Relaxed crystal structures

Tl3AsTe3 (R3m), relaxed in r2SCAN+rVV10:
{"group": "R3m", "cell": {"a": 9.338, "c": 9.398}, "sites": [["As", "3a", 0, 0, 0], ["Te", "9b", 0.1444, 0.8556, 0.8687], ["Tl", "9b", 0.2111, 0.7889, 0.2247]]}

Tl3AsTe3 (R3m), relaxed in r2SCAN+rVV10:
{"group": "R3m", "cell": {"a": 10.982, "c": 7.025}, "sites": [["As", "3a", 0, 0, 0], ["Te", "9b", 0.8716, 0.1284, 0.8733], ["Tl", "9b", 0.1948, 0.8052, 0.0108]]}

TlZn2SbTe4 (P-3m1), relaxed in r2SCAN+rVV10:
{"group": "P-3m1", "cell": {"a": 4.346, "c": 15.335}, "sites": [["Sb", "1a", 0, 0, 0], ["Tl", "1b", 0, 0, 0.5], ["Te", "2d", "1/3", "2/3", 0.1128], ["Zn", "2d", "1/3", "2/3", 0.2842], ["Te", "2d", "1/3", "2/3", 0.6555]]}

Li2Tl2Sn7Se9 (Imm2), relaxed in r2SCAN+rVV10:
{"group": "Imm2", "cell": {"a": 4.211, "b": 57.907, "c": 4.318}, "sites": [["Sn", "2a", 0, 0, 0.05], ["Se", "2b", 0.5, 0, 0.5818], ["Se", "4d", 0, 0.0506, 0.0986], ["Sn", "4d", 0.5, 0.0511, 0.5286], ["Sn", "4d", 0, 0.1054, 0.0094], ["Se", "4d", 0.5, 0.1072, 0.5483], ["Se", "4d", 0, 0.1532, 0.05], ["Sn", "4d", 0.5, 0.1554, 0.4768], ["Tl", "4d", 0, 0.2035, -0.3552], ["Se", "4d", 0.5, 0.2247, 0.1055], ["Li", "4d", 0, 0.2503, 0.1081]]}

TlMg2SbTe4 (R-3m), relaxed in r2SCAN+rVV10:
{"group": "R-3m", "cell": {"a": 4.357, "c": 44.905}, "sites": [["Sb", "3a", 0, 0, 0], ["Tl", "3b", 0, 0, 0.5], ["Te", "6c", 0, 0, 0.1139], ["Mg", "6c", 0, 0, 0.2469], ["Te", "6c", 0, 0, 0.3731]]}

Tl2CuNbTe4 (C2), relaxed in r2SCAN+rVV10:
{"group": "C2", "cell": {"a": 13.065, "b": 5.884, "c": 7.952, "beta": 123.08}, "sites": [["Nb", "2a", 0, 0.25, 0], ["Cu", "2a", 0, 0.7508, 0], ["Te", "4c", 0.0576, 0.5056, 0.3113], ["Te", "4c", 0.188, 0.9991, 0.0878], ["Tl", "4c", 0.1706, 0.0007, 0.6336]]}

TlCa2AsTe4 (Cm), relaxed in r2SCAN:
{"group": "Cm", "cell": {"a": 12.738, "b": 9.032, "c": 4.524, "beta": 89.45}, "sites": [["As", "2a", 0.012, 0, 0.045], ["Tl", "2a", 0.5056, 0, -0.0438], ["Te", "4b", 0.001, 0.2263, 0.4309], ["Te", "2a", 0.2302, 0, -0.0309], ["Te", "2a", 0.7608, 0, -0.0367], ["Ca", "4b", 0.2496, 0.2558, 0.461]]}

TlCa2AsTe4 (P21/m), relaxed in r2SCAN:
{"group": "P2_1/m", "cell": {"a": 9.032, "b": 9.001, "c": 7.784, "beta": 125.29}, "sites": [["As", "2e", 0.0368, 0.25, 0.0053], ["Tl", "2e", 0.5058, 0.25, 0.003], ["Te", "4f", 0.2248, 0.0159, 0.0003], ["Te", "2e", 0.2334, 0.25, 0.4604], ["Te", "2e", 0.7676, 0.25, 0.5294], ["Ca", "2c", 0, 0, 0.5], ["Ca", "2d", 0.5, 0, 0.5]]}

TlCa2AsTe4 (Cm), relaxed in r2SCAN+rVV10:
{"group": "Cm", "cell": {"a": 12.635, "b": 8.965, "c": 4.458, "beta": 89.76}, "sites": [["As", "2a", 0.011, 0, 0.04], ["Tl", "2a", 0.5081, 0, -0.0341], ["Te", "4b", 0.0049, 0.2261, 0.4451], ["Te", "2a", 0.2358, 0, -0.0251], ["Te", "2a", 0.7686, 0, -0.0273], ["Ca", "4b", 0.2543, 0.2529, 0.4703]]}

TlSr2AsTe4 (Cm), relaxed in r2SCAN+rVV10:
{"group": "Cm", "cell": {"a": 13.107, "b": 9.214, "c": 4.667, "beta": 89.46}, "sites": [["As", "2a", 0.018, 0, 0.055], ["Tl", "2a", 0.5095, 0, -0.0493], ["Te", "4b", 0.0025, 0.2251, 0.4185], ["Te", "2a", 0.2261, 0, -0.0245], ["Te", "2a", 0.7555, 0, -0.0313], ["Sr", "4b", 0.2509, 0.2559, 0.468]]}
